Relaxed structures: LuCu6O8

In LuCu6O8, every O atom was replaced by N, S or Se. Each began in the structure of LuCu6O8, and the atoms and the lattice relaxed within its symmetry.

LuCu6O8 (Fm-3m), relaxed in PBEsol:
{"group": "Fm-3m", "cell": {"a": 9.155}, "sites": [["Cu", "24d", 0, 0.25, 0.25], ["Lu", "4a", 0, 0, 0], ["O", "32f", 0.1434, 0.1434, 0.1434]]}

LuCu6O8 (Fm-3m), relaxed in HSE06:
{"group": "Fm-3m", "cell": {"a": 9.2}, "sites": [["Cu", "24d", 0, 0.25, 0.25], ["Lu", "4a", 0, 0, 0], ["O", "32f", 0.1439, 0.1439, 0.1439]]}

LuCu6N8 (Fm-3m), spin-polarized, relaxed in PBEsol:
{"group": "Fm-3m", "cell": {"a": 9.06}, "sites": [["Cu", "24d", 0, 0.25, 0.25], ["Lu", "4a", 0, 0, 0], ["N", "32f", 0.1461, 0.1461, 0.1461]]}

LuCu6N8 (Fm-3m), spin-polarized, relaxed in HSE06:
{"group": "Fm-3m", "cell": {"a": 9.136}, "sites": [["Cu", "24d", 0, 0.25, 0.25], ["Lu", "4a", 0, 0, 0], ["N", "32f", 0.1475, 0.1475, 0.1475]]}

LuCu6S8 (Fm-3m), relaxed in PBEsol:
{"group": "Fm-3m", "cell": {"a": 10.916}, "sites": [["Cu", "24d", 0, 0.25, 0.25], ["Lu", "4a", 0, 0, 0], ["S", "32f", 0.1427, 0.1427, 0.1427]]}

LuCu6S8 (Fm-3m), relaxed in HSE06:
{"group": "Fm-3m", "cell": {"a": 11.052}, "sites": [["Cu", "24d", 0, 0.25, 0.25], ["Lu", "4a", 0, 0, 0], ["S", "32f", 0.1427, 0.1427, 0.1427]]}

LuCu6Se8 (Fm-3m), relaxed in HSE06:
{"group": "Fm-3m", "cell": {"a": 11.652}, "sites": [["Cu", "24d", 0, 0.25, 0.25], ["Lu", "4a", 0, 0, 0], ["Se", "32f", 0.1418, 0.1418, 0.1418]]}

LuCu6N8 (Fm-3m), held on the lattice of LuCu6O8, spin-polarized, relaxed in r2SCAN:
{"group": "Fm-3m", "cell": {"a": 9.174}, "sites": [["Cu", "24d", 0, 0.25, 0.25], ["Lu", "4a", 0, 0, 0], ["N", "32f", 0.1466, 0.1466, 0.1466]]}

LuCu6N8 (Fm-3m), held on the lattice of LuCu6O8, spin-polarized, relaxed in PBEsol:
{"group": "Fm-3m", "cell": {"a": 9.155}, "sites": [["Cu", "24d", 0, 0.25, 0.25], ["Lu", "4a", 0, 0, 0], ["N", "32f", 0.1463, 0.1463, 0.1463]]}

LuCu6N8 (Fm-3m), held on the lattice of LuCu6O8, spin-polarized, relaxed in HSE06:
{"group": "Fm-3m", "cell": {"a": 9.2}, "sites": [["Cu", "24d", 0, 0.25, 0.25], ["Lu", "4a", 0, 0, 0], ["N", "32f", 0.1475, 0.1475, 0.1475]]}
